Relaxed surfaces of Cd2GeSiAs4 (I-4)

Miller indices refer to the conventional cell with roughly a = 6.0 Å, c = 11.3 Å. A slab's termination, or an adsorbate's site, needn't be the most stable one. Unless it was free, the lattice is the bulk crystal's, which may come from another functional.

A (110) slab (12 As, 6 Cd, 3 Ge and 3 Si atoms), relaxed in r2SCAN+rVV10 with the first 8 atoms held:
24
Lattice="6.9392 0 0 -1.8761 6.6808 0 0 0 25.1446" pbc="T T F"
As -0.85 5.694 11.381
Cd 3.47 0 11.501
Si -0.938 3.34 11.501
As 3.759 2.619 11.62
As 0.211 2.619 13.429
Cd 0 0 13.596
Ge 2.532 3.34 13.596
As 2.598 5.77 13.763
As 3.431 2.425 6.818
As -0.776 6.188 7.289
Cd 5.641 3.567 7.683
Si 3.222 0.412 7.802
As 2.727 5.876 9.215
Cd 2.604 3.193 9.275
Ge 6.912 0 9.393
As 0.089 2.427 9.602
As 3.566 2.345 15.55
Si 1.582 6.669 15.711
Cd -0.877 3.202 15.807
As -0.656 5.878 15.828
Ge 6.712 0.413 17.308
Cd 2.153 3.553 17.401
As 2.617 6.173 17.764
As -0.068 2.501 18.297

A (100) slab (16 As, 8 Cd, 4 Ge and 4 Si atoms), relaxed in r2SCAN+rVV10:
32
Lattice="5.9274 0 0 0 11.0609 0 0 0 26.1674" pbc="T T F"
As 4.129 3.223 7.13
As 2.138 1.647 7.374
Si 0.01 2.594 8.707
Ge 3.427 11.003 8.725
Cd 3.368 5.055 8.791
Cd 5.366 9.158 8.96
As 1.15 4.282 9.949
As 1.76 9.76 10.075
As 4.658 1.375 10.249
As 4.36 7.009 10.239
Cd 2.873 2.879 11.445
Ge 5.875 5.619 11.594
Si 2.879 8.317 11.562
Cd 0.159 10.956 11.816
As 1.421 7.042 12.87
As 4.666 4.072 13.083
As 4.226 9.602 13.084
As 1.543 1.511 13.298
Cd 2.804 5.426 14.352
Ge 3.016 0.089 14.573
Si 0.084 2.786 14.606
Cd 0.091 8.409 14.723
As 4.531 1.478 15.928
As 4.233 6.906 15.919
As 1.204 4.23 16.092
As 1.813 9.812 16.218
Cd 3.525 3.627 17.207
Ge 5.464 5.473 17.442
Cd 5.523 10.586 17.376
Si 2.954 8.125 17.46
As 0.826 7.177 18.794
As 4.762 8.754 19.038

A (102) slab (24 As, 12 Cd, 6 Ge and 6 Si atoms), relaxed in r2SCAN+rVV10 with the first 16 atoms held:
48
Lattice="5.9274 0 0 0 16.2136 0 0 0 24.7654" pbc="T T F"
As 1.516 3.802 11.234
Cd 2.964 1.606 11.349
Si 2.964 5.659 11.349
As 1.684 7.64 11.349
Ge 2.964 9.713 11.349
Cd 2.964 13.766 11.349
As 1.279 15.796 11.303
As 1.448 11.613 11.51
As 4.243 5.522 13.325
As 4.479 9.742 13.256
Cd 0 3.492 13.371
Cd 0 7.546 13.371
Si 0 11.599 13.371
As 4.648 13.58 13.371
Ge 0 15.653 13.371
As 4.412 1.339 13.532
As 1.349 8.236 6.862
As 0.983 3.88 7.021
As 1.639 11.938 7.052
As 1.271 15.803 7.349
Cd 2.55 1.925 7.716
Cd 2.436 5.944 7.681
Si 2.501 9.91 7.796
Ge 2.638 13.93 7.943
Ge 0.062 3.774 9.226
Cd 0.089 7.755 9.207
Cd 0.062 11.803 9.249
As 4.632 1.721 9.303
As 4.267 9.81 9.303
As 4.581 14.02 9.26
Si 5.926 15.987 9.325
As 4.407 5.662 9.452
As 1.302 11.529 15.325
As 1.516 15.691 15.322
As 1.662 3.275 15.41
Ge 2.952 5.313 15.39
Si 3.03 1.323 15.496
As 1.552 7.331 15.516
Cd 3.007 9.525 15.46
Cd 3.079 13.561 15.531
Si 5.579 7.365 16.756
Cd 5.506 3.177 16.996
Ge 5.464 11.39 16.952
Cd 5.419 15.39 17.029
As 4.314 5.551 17.41
As 3.911 1.227 17.63
As 4.586 9.26 17.654
As 4.302 13.138 17.906

A (103) slab (32 As, 16 Cd, 8 Ge and 8 Si atoms), relaxed in r2SCAN+rVV10 with the first 22 atoms held:
64
Lattice="10.8822 0 0 3.2286 11.4068 0 0 0 26.9029" pbc="T T F"
As 4.178 0.568 11.45
As 5.793 6.271 11.45
Cd 7.236 4.112 11.886
Cd 8.85 9.816 11.886
As 9.725 4.913 12.197
As 11.339 10.616 12.197
Si 11.062 3.029 12.669
Si 12.677 8.733 12.669
As 2.399 3.731 13.051
As 4.013 9.434 13.051
Ge 4.007 1.946 13.451
Ge 5.621 7.649 13.451
As 6.184 2.905 13.976
As 7.798 8.608 13.976
Cd 7.834 0.863 14.234
Cd 9.448 6.566 14.234
As 10.217 1.939 14.581
As 11.832 7.642 14.581
Cd 2.393 5.483 15.017
Cd 4.007 11.186 15.017
As 3.267 0.58 15.328
As 4.882 6.284 15.328
As 4.909 0.301 7.771
As 5.864 5.453 7.887
As 10.686 5.183 8.074
As 12.297 10.914 8.088
Ge 2.573 0.029 8.24
Cd 8.223 4.311 8.369
Cd 9.916 9.905 8.475
As 4.089 3.844 8.845
As 5.244 9.13 8.843
Cd 1.189 3.175 8.982
Cd 2.628 8.902 9.108
Si 6.536 7.201 9.449
Si 5.11 1.796 9.556
As 8.766 7.996 9.882
As 7.344 2.365 9.964
Ge 8.89 0.529 10.248
Ge 10.425 6.227 10.231
As 11.087 1.507 10.863
As 12.622 7.178 10.873
Cd 3.435 5.125 11.032
Cd 5.042 10.787 11.016
Si 6.129 4.396 15.831
Si 7.853 10.082 15.781
As 8.366 5.143 16.242
As 10.078 10.832 16.247
Ge 9.878 3.278 16.58
Ge 11.721 9.012 16.599
As 1.294 4.009 16.967
As 3.096 9.823 17.149
Cd 3.147 2.191 17.379
Cd 4.835 7.786 17.502
Cd 8.979 7.147 17.837
As 7.121 9.095 17.804
As 5.212 3.707 17.926
Cd 6.782 1.276 18.171
Si 1.921 5.804 18.187
Si 10.927 0.323 18.378
As 9.355 2.037 18.656
As 11.423 7.654 18.662
As 4.09 5.696 19.048
Ge 7.343 11.257 19.018
As 1.984 0.911 19.52

A (116) slab (28 As, 14 Cd, 7 Ge and 7 Si atoms), relaxed in r2SCAN+rVV10 with the first 24 atoms held:
56
Lattice="8.3827 0 0 0 13.7365 0 0 0 25.0034" pbc="T T F"
Ge 0 2.227 10.565
Cd 4.191 2.227 10.565
Si 2.096 9.095 10.565
Cd 6.287 9.095 10.565
As 6.168 11.71 10.891
As 4.358 4.823 10.967
As 2.215 11.404 11.025
As 8.216 4.605 11.063
Cd 2.096 5.258 12.252
Si 6.287 5.258 12.252
Cd 0 12.126 12.252
Ge 4.191 12.126 12.252
As 1.976 7.873 12.578
As 0.167 0.987 12.655
As 6.406 7.568 12.713
As 4.024 0.768 12.751
Si 2.096 1.422 13.94
Cd 6.287 1.422 13.94
Ge 0 8.29 13.94
Cd 4.191 8.29 13.94
As 6.168 4.037 14.266
As 4.358 10.887 14.342
As 2.215 3.731 14.4
As 8.216 10.668 14.438
As 6.074 5.888 7.205
As 4.467 12.797 7.273
As 2.229 5.479 7.467
As 8.157 12.431 7.477
Cd 6.882 3.468 7.625
Ge 0.931 10.393 7.576
Si 1.196 3.491 7.702
Cd 3.789 10.368 7.728
Cd 8.236 6.155 8.739
Cd 2.199 12.973 8.697
Ge 4.268 5.938 8.769
Si 6.224 12.865 8.803
As 1.983 1.865 9.227
As 6.391 1.474 9.323
As 0.171 8.762 9.283
As 4.034 8.356 9.389
Ge 4.258 4.297 15.678
Cd 0.006 4.398 15.676
Si 6.221 11.181 15.676
Cd 2.084 11.263 15.681
As 1.8 0.22 16.013
As 0.432 7.079 16.095
As 6.145 13.518 16.122
As 4.362 6.699 16.169
Si 2.554 7.939 16.745
Ge 8 1.051 16.791
Cd 4.032 1.15 17.01
Cd 6.551 8.046 17.003
As 7.456 3.106 17.848
As 3.037 9.922 17.803
As 5.525 10.267 17.805
As 5.003 3.374 17.881

A (114) slab (20 As, 10 Cd, 5 Ge and 5 Si atoms), relaxed in r2SCAN+rVV10 with the first 16 atoms held:
40
Lattice="8.3827 0 0 4.1913 10.0426 0 0 0 24.8721" pbc="T T F"
As 10.359 8.95 10.574
Si 6.287 6.318 10.692
Cd 10.478 6.318 10.692
As 6.406 8.672 10.758
As 8.55 2.175 11.806
Cd 4.191 9.59 11.846
Ge 8.383 9.59 11.846
As 4.024 1.975 11.938
As 6.168 5.452 12.882
Si 2.096 2.819 13
Cd 6.287 2.819 13
As 2.215 5.173 13.066
As 8.55 8.719 14.114
Ge 4.191 6.091 14.154
Cd 8.383 6.091 14.154
As 4.024 8.52 14.246
As 11.585 8.986 6.735
As 9.037 9.261 6.697
As 1.833 2.464 7.883
Cd 8.137 7.224 7.929
Ge 4.778 7.548 7.857
As 6.356 2.296 8.249
Cd 6.151 9.986 8.422
Si 6.145 0.012 8.502
Cd 3.978 2.807 9.384
Ge 8.404 2.87 9.446
As 4.38 5.761 9.4
As 8.219 5.366 9.69
As 1.985 1.997 15.228
Cd 6.282 9.401 15.323
Si 10.419 9.359 15.343
As 6.618 1.648 15.356
Cd 4.367 2.705 15.972
As 4.61 5.331 16.489
As 8.515 4.797 16.561
Ge 8.504 2.296 16.878
Si 6.797 6.231 16.916
Cd 10.611 6.348 17.135
As 7.242 8.375 17.617
As 9.727 8.727 17.576

A (101) slab (24 As, 12 Cd, 6 Ge and 6 Si atoms), relaxed in r2SCAN+rVV10 with the first 24 atoms held:
48
Lattice="6.9392 0 0 -1.8761 10.7193 0 0 0 30.7512" pbc="T T F"
Cd 4.408 1.196 11.806
Cd 0 6.555 11.806
As 3.382 3.543 12.415
As -1.026 8.903 12.415
Cd 0.938 2.835 13.112
Cd 3.47 8.194 13.112
As -0.211 5.054 13.958
As 2.321 10.413 13.958
Ge 4.408 4.473 14.418
Ge 0 9.833 14.418
As 0.648 1.109 15.086
As 3.18 6.468 15.086
Si 5.346 0.753 15.724
Si 0.938 6.112 15.724
As 4.341 2.829 16.214
As -0.067 8.189 16.214
Cd 1.876 2.392 17.031
Cd 4.408 7.751 17.031
As 0.85 4.739 17.639
As 3.382 10.099 17.639
Cd 5.346 4.03 18.337
Cd 0.938 9.39 18.337
As 1.665 0.89 19.183
As 4.197 6.249 19.183
As 6.349 1.365 7.55
Cd 3.949 2.045 8.286
As 4.793 9.795 8.544
As 2.337 4.037 8.599
Ge 0.118 3.105 9.263
As 5.829 5.269 9.612
Ge 2.791 8.953 9.711
As 1.213 10.705 9.792
Si 3.659 4.841 10.416
Si -0.972 10.358 10.581
As 2.525 6.938 10.938
As -0.057 1.652 11.161
Ge 6.291 0.274 19.674
Ge 1.928 5.618 19.689
As 0.623 7.615 20.288
As 5.031 2.303 20.396
Si 2.73 1.99 21.019
Si 5.418 6.931 21.071
As 4.283 9.098 21.433
As 1.957 4.168 21.647
Cd -0.711 4.366 21.647
Cd 1.696 9.371 21.903
Cd -1.12 10.586 22.767
As 2.99 0.917 23.124
